Relaxed structures: Fd-3m TiW(100) [bcc (100)] on I4/mcm Hf2Si(001)

2 cells of TiW(100) on 1 of Hf2Si(001), with [010] along [100]; the film is strained by +3.1% and +3.1% in the plane and −3.9% along its normal. The learned potential PET-MAD placed the film on the substrate, for up to three pairs of terminations. DFT then relaxed up to 6 Å on each side of the interface, with the rest of the substrate held and the rest of the film rigid, and the same atoms of each slab alone.

The interface (20 Hf, 10 Si, 16 Ti and 16 W atoms), relaxed in r2SCAN+rVV10:
62
Lattice="6.5379 0 0 0 6.5379 0 0 0 38.4" pbc="T T F"
Hf 4.332 1.062 7.477
Hf 1.061 2.208 7.48
Hf 5.475 4.332 7.48
Hf 2.209 5.481 7.483
Si 6.537 0 8.7
Si 3.27 3.268 8.7
Hf 2.243 1.027 9.956
Hf 5.511 2.243 9.958
Hf 1.025 4.297 9.955
Hf 4.296 5.51 9.956
Si 0.002 0 11.265
Si 3.27 3.268 11.265
Hf 4.292 1.023 12.565
Hf 1.023 2.246 12.565
Hf 5.515 4.292 12.565
Hf 2.246 5.515 12.565
Si 0 0 13.846
Si 3.269 3.269 13.846
Hf 2.24 1.029 15.13
Hf 5.512 2.245 15.135
Hf 1.024 4.295 15.134
Hf 4.296 5.511 15.13
Si 6.536 0.001 16.413
Si 3.268 3.27 16.413
Hf 4.301 1.035 17.709
Hf 1.024 2.245 17.715
Hf 5.511 4.295 17.717
Hf 2.233 5.505 17.71
Si 6.535 0.002 19.085
Si 3.267 3.27 19.085
Ti 1.957 1.31 20.196
Ti 4.571 5.234 20.195
W 5.059 1.794 20.269
W 1.473 4.746 20.265
Ti 6.536 3.274 21.686
W 6.536 0.004 21.774
W 3.267 3.273 21.774
Ti 3.269 0.006 21.892
W 1.633 1.639 23.298
Ti 4.94 1.678 23.278
Ti 1.595 4.871 23.277
W 4.902 4.909 23.298
W 3.267 0.006 24.849
Ti 6.536 0.006 24.831
Ti 3.267 3.275 24.831
W 6.536 3.275 24.84
Ti 1.632 1.64 26.363
W 4.901 1.64 26.363
W 1.632 4.909 26.363
Ti 4.901 4.909 26.363
Ti 3.262 0.005 27.912
W 6.534 0.005 27.881
W 3.265 3.274 27.881
Ti 6.531 3.274 27.912
W 1.631 1.639 29.453
Ti 4.898 1.639 29.474
Ti 1.629 4.908 29.474
W 4.9 4.908 29.453
W 6.534 3.268 30.736
W 3.265 6.537 30.736
Ti 6.534 0.016 30.951
Ti 3.265 3.285 30.951

The strained slab of Fd-3m TiW(100) [bcc (100)] alone (16 Ti and 16 W atoms), relaxed in r2SCAN+rVV10:
32
Lattice="6.5379 0 0 0 6.5379 0 0 0 24" pbc="T T F"
Ti 1.631 1.643 6.688
Ti 4.899 4.912 6.688
W 4.899 1.647 6.917
W 1.63 4.916 6.917
Ti 3.265 0.011 8.098
Ti 6.534 3.28 8.097
W 6.534 0.011 8.157
W 3.265 3.28 8.157
W 1.631 1.646 9.69
Ti 4.9 1.646 9.662
Ti 1.631 4.915 9.662
W 4.9 4.915 9.69
W 3.266 0.011 11.229
Ti 6.535 0.011 11.248
Ti 3.266 3.28 11.248
W 6.535 3.28 11.229
Ti 1.631 1.646 12.758
W 4.9 1.646 12.758
W 1.631 4.915 12.758
Ti 4.9 4.915 12.758
Ti 3.261 0.01 14.307
W 6.533 0.011 14.275
W 3.264 3.28 14.275
Ti 6.53 3.279 14.307
W 1.63 1.644 15.848
W 4.899 4.913 15.848
Ti 4.897 1.644 15.868
Ti 1.628 4.913 15.868
W 3.264 0.004 17.13
W 6.533 3.273 17.13
Ti 6.533 0.021 17.346
Ti 3.264 3.29 17.346

The interface (20 Hf, 10 Si, 16 Ti and 16 W atoms), relaxed in r2SCAN+rVV10:
62
Lattice="6.5379 0 0 0 6.5379 0 0 0 38.4" pbc="T T F"
Si 6.536 0.005 7.159
Si 3.271 3.27 7.157
Hf 2.174 1.095 8.297
Hf 5.445 2.179 8.303
Hf 1.094 4.365 8.294
Hf 4.362 5.445 8.296
Si 0.001 0 9.608
Si 3.267 3.271 9.608
Hf 4.286 1.019 10.88
Hf 1.018 2.25 10.882
Hf 5.519 4.287 10.88
Hf 2.249 5.52 10.883
Si 0 0 12.193
Si 3.269 3.269 12.193
Hf 2.246 1.023 13.482
Hf 5.515 2.246 13.482
Hf 1.023 4.292 13.482
Hf 4.292 5.515 13.482
Si 0 0 14.742
Si 3.269 3.269 14.742
Hf 4.293 1.024 16.01
Hf 1.025 2.244 16.013
Hf 5.513 4.294 16.012
Hf 2.246 5.515 16.011
Si 6.537 0 17.399
Si 3.269 3.268 17.398
Hf 1.916 1.352 18.749
Hf 4.619 5.186 18.748
Hf 5.185 1.917 18.765
Hf 1.347 4.616 18.757
Ti 6.535 0.001 20.55
Ti 3.268 3.268 20.551
W 3.278 0.01 20.668
W 0.003 3.272 20.703
Ti 1.612 4.882 22.046
W 1.661 1.617 22.084
Ti 4.938 1.67 22.051
W 4.885 4.931 22.084
W 0.005 0.006 23.608
Ti 3.274 0.007 23.598
Ti 0.006 3.276 23.594
W 3.273 3.276 23.608
Ti 1.642 1.638 25.144
W 4.908 1.641 25.142
W 1.639 4.91 25.142
Ti 4.905 4.912 25.145
Ti 0.004 0.006 26.66
W 3.273 0.006 26.66
W 0.004 3.275 26.66
Ti 3.273 3.275 26.66
W 1.637 1.64 28.178
Ti 4.902 1.639 28.209
Ti 1.633 4.908 28.209
W 4.905 4.909 28.178
W 0.003 0.004 29.751
Ti 3.269 0.005 29.771
Ti 0 3.274 29.771
W 3.272 3.273 29.751
W 4.905 1.633 31.033
W 1.636 4.902 31.033
Ti 1.636 1.65 31.248
Ti 4.905 4.919 31.248

The interface (20 Hf, 10 Si, 16 Ti and 16 W atoms), relaxed in r2SCAN+rVV10:
62
Lattice="6.5379 0 0 0 6.5379 0 0 0 38.4" pbc="T T F"
Si 3.275 3.272 6.918
Hf 2.204 1.096 8.13
Hf 5.445 2.21 8.136
Hf 1.098 4.335 8.129
Hf 4.327 5.446 8.135
Si 0.001 0 9.328
Si 3.268 3.27 9.389
Hf 4.293 1.018 10.63
Hf 1.019 2.244 10.633
Hf 5.521 4.294 10.632
Hf 2.244 5.521 10.635
Si 0.001 0 11.928
Si 3.271 3.269 11.962
Hf 2.246 1.023 13.235
Hf 5.515 2.246 13.235
Hf 1.023 4.292 13.235
Hf 4.292 5.515 13.235
Si 0 0 14.529
Si 3.269 3.269 14.517
Hf 4.292 1.033 15.809
Hf 1.032 2.244 15.802
Hf 5.505 4.294 15.802
Hf 2.246 5.505 15.81
Si -0.001 0 17.086
Si 3.269 3.269 17.11
Hf 2.239 0.992 18.389
Hf 5.511 2.224 18.383
Hf 1.025 4.314 18.381
Hf 4.299 5.546 18.391
Si 3.267 3.268 19.714
Ti 1.286 1.886 20.814
Ti 5.244 4.645 20.817
W 4.777 1.519 20.919
W 1.753 5.012 20.922
Ti 3.265 6.537 22.199
W 6.534 6.536 22.337
W 3.265 3.267 22.38
Ti 6.535 3.268 22.442
W 1.633 1.628 23.866
Ti 4.871 1.595 23.851
Ti 1.659 4.944 23.851
W 4.898 4.909 23.866
W 3.265 0 25.399
Ti 6.533 0 25.399
Ti 3.264 3.269 25.408
W 6.533 3.269 25.424
Ti 1.629 1.634 26.929
W 4.898 1.634 26.929
W 1.629 4.903 26.929
Ti 4.898 4.903 26.929
W 3.262 3.268 28.447
W 6.531 6.537 28.447
Ti 6.528 3.267 28.478
Ti 3.259 6.536 28.478
W 1.628 1.632 30.02
Ti 4.895 1.633 30.04
Ti 1.626 4.902 30.04
W 4.897 4.901 30.02
W 6.531 3.261 31.302
W 3.262 6.53 31.302
Ti 6.531 0.009 31.517
Ti 3.262 3.278 31.517
